Relaxed surfaces of TaC (P63/mmc)

Miller indices refer to the conventional cell with roughly a = 3.1 Å, c = 10.7 Å. A slab's termination, or an adsorbate's site, needn't be the most stable one. Unless it was free, the lattice is the bulk crystal's, which may come from another functional.

A (10-10) slab (16 C and 16 Ta atoms), relaxed in r2SCAN:
32
Lattice="3.1361 0 0 0 10.6653 0 0 0 26.6691" pbc="T T F"
C 1.568 7.999 7.803
Ta 0 6.639 8.476
Ta 0 9.359 8.476
C 1.568 0.067 9.217
C 1.568 5.265 9.217
Ta 0 1.16 10.228
Ta 0 4.172 10.228
C 0 7.999 10.181
C 1.568 2.666 11.002
Ta 1.568 6.575 11.117
Ta 1.568 9.423 11.117
C 0 0.016 11.975
C 0 5.316 11.975
Ta 1.568 1.235 12.893
Ta 1.568 4.098 12.893
C 1.568 7.999 12.881
C 0 2.666 13.788
Ta 0 6.567 13.776
Ta 0 9.431 13.776
C 1.568 5.349 14.694
C 1.568 10.649 14.694
Ta 0 1.242 15.552
Ta 0 4.09 15.552
C 0 7.999 15.667
Ta 1.568 6.493 16.442
Ta 1.568 9.505 16.442
C 1.568 2.666 16.488
C 0 5.4 17.452
C 0 10.598 17.452
Ta 1.568 1.306 18.193
Ta 1.568 4.027 18.193
C 0 2.666 18.866

A (20-21) slab (32 C and 32 Ta atoms), relaxed in r2SCAN with the first 28 atoms held:
64
Lattice="3.1361 0 0 1.568 21.5029 0 0 0 27.5164" pbc="T T F"
C 3.136 18.057 11.491
C 3.136 4.604 11.604
C 1.568 12.653 11.716
Ta 1.568 0.423 11.984
Ta 1.568 16.522 12.208
Ta 1.568 3.266 12.346
C 3.136 9.894 12.277
Ta 1.568 19.365 12.57
C 1.568 7.135 12.838
C 3.136 15.184 12.951
C 3.136 1.73 13.063
Ta 1.568 11.003 13.331
Ta 3.136 5.599 13.555
C 3.136 20.474 13.624
Ta 1.568 13.846 13.693
Ta 3.136 8.442 13.917
C 1.568 17.714 14.185
C 1.568 4.261 14.298
C 3.136 12.31 14.41
Ta 3.136 0.08 14.678
Ta 3.136 16.179 14.903
Ta 3.136 2.923 15.04
C 1.568 9.551 14.971
Ta 3.136 19.022 15.265
C 3.136 6.791 15.533
C 1.568 14.841 15.645
C 1.568 1.387 15.757
Ta 3.136 10.66 16.025
C 1.568 7.755 7.79
Ta 3.136 6.309 8.299
Ta 3.136 9.026 8.638
C 1.568 4.879 8.87
C 1.568 18.35 9.135
C 1.568 10.305 9.544
Ta 3.136 16.922 9.617
Ta 3.136 3.559 9.794
Ta 3.136 19.629 9.978
C 3.136 7.458 10.153
C 1.568 15.447 10.188
C 1.568 2.245 10.47
Ta 3.136 11.265 10.687
Ta 1.568 5.95 10.92
C 1.568 20.887 10.882
Ta 3.136 14.25 11.063
Ta 1.568 8.766 11.258
Ta 1.568 5.2 16.185
Ta 3.136 13.495 16.339
C 1.568 20.099 16.305
Ta 1.568 8.161 16.562
C 3.136 17.38 17.028
C 3.136 3.966 17.076
C 1.568 11.964 17.104
Ta 3.136 21.275 17.266
Ta 1.568 15.774 17.533
Ta 1.568 2.546 17.599
C 3.136 9.109 17.714
Ta 1.568 18.784 17.935
C 3.136 1.053 18.374
C 3.136 14.549 18.395
Ta 1.568 10.392 18.626
Ta 1.568 13.099 18.96
C 3.136 19.866 19.076
C 3.136 11.659 19.457
Ta 1.568 21.127 19.779

A (10-11) slab (16 C and 16 Ta atoms), relaxed in r2SCAN with the first 13 atoms held:
32
Lattice="3.1361 0 0 1.568 11.0057 0 0 0 26.3901" pbc="T T F"
C 3.136 8.995 11.264
C 1.568 6.188 11.483
Ta 3.136 4.576 12.007
Ta 1.568 9.967 12.445
C 1.568 3.157 12.58
Ta 3.136 7.353 12.714
Ta 3.136 1.738 13.153
C 1.568 0.126 13.676
C 1.568 8.325 13.896
C 3.136 5.518 14.115
Ta 1.568 3.905 14.639
Ta 3.136 9.297 15.077
C 3.136 2.487 15.212
Ta 3.136 8.432 7.701
C 1.568 9.597 8.556
C 3.136 6.834 8.911
Ta 1.568 5.259 9.509
Ta 3.136 10.528 9.824
C 3.136 3.796 9.855
Ta 1.568 7.967 10.174
Ta 1.568 2.45 10.582
C 3.136 0.795 10.91
Ta 1.568 6.633 15.477
Ta 1.568 1.057 15.725
C 1.568 10.481 16.321
C 1.568 4.707 16.638
C 3.136 7.598 16.619
Ta 3.136 3.292 17.137
Ta 1.568 8.757 17.647
C 1.568 1.888 17.892
Ta 3.136 0.402 18.303
C 3.136 9.921 18.643

A (10-12) slab (20 C and 20 Ta atoms), relaxed in r2SCAN:
40
Lattice="3.1361 0 0 0 11.9689 0 0 0 27.3134" pbc="T T F"
Ta 0 7.209 7.628
C 0 5.402 8.491
C 0 2.241 8.742
Ta 1.568 3.744 8.722
C 1.568 8.186 8.682
Ta 1.568 0.687 9.173
C 0 11.145 9.347
Ta 1.568 6.271 9.976
Ta 0 9.001 10.027
C 1.568 4.188 10.797
Ta 0 2.547 11.054
C 1.568 1.015 11.228
C 0 7.081 11.237
Ta 0 11.467 11.463
C 1.568 9.806 11.616
Ta 0 5.129 12.305
Ta 1.568 7.77 12.545
C 0 3.013 13.25
Ta 1.568 1.345 13.396
C 1.568 5.806 13.657
C 0 11.79 13.657
Ta 1.568 10.267 13.917
C 0 8.599 14.063
Ta 1.568 3.842 14.768
Ta 0 6.483 15.008
C 1.568 1.806 15.698
Ta 0 0.145 15.851
C 0 4.531 16.076
C 1.568 10.598 16.085
Ta 0 9.065 16.259
C 1.568 7.424 16.517
Ta 0 2.611 17.286
Ta 1.568 5.341 17.337
C 0 0.467 17.966
Ta 1.568 10.925 18.14
C 1.568 3.426 18.632
Ta 1.568 7.868 18.591
C 0 9.371 18.571
C 0 6.21 18.823
Ta 0 4.403 19.686
